Relaxed point defects in CuInTe2 (I-42d)

Each is one defect in a periodic cell, named by the atoms that it adds and removes. Nearby atoms may have rearranged, and its site needn't be the most stable one. Unless it was free, the lattice is the bulk crystal's, which may come from another functional.

One interstitial H atom (Cu2HIn2Te4), relaxed in r2SCAN+rVV10 with the lattice free:
9
Lattice="-6.1845 0.0261 0.2234 2.8537 3.1219 5.9494 11.871 12.5491 11.6531" pbc="T T T"
Cu -0.571 3.092 3.002
Te 1.256 4.501 4.503
Cu 2.98 3.281 5.957
In 0.138 6.191 6.527
Te 4.098 4.952 7.54
H 1.272 5.386 8.001
In 5.672 9.572 9.09
Te 7.368 11.154 10.675
Te 10.497 11.498 13.392
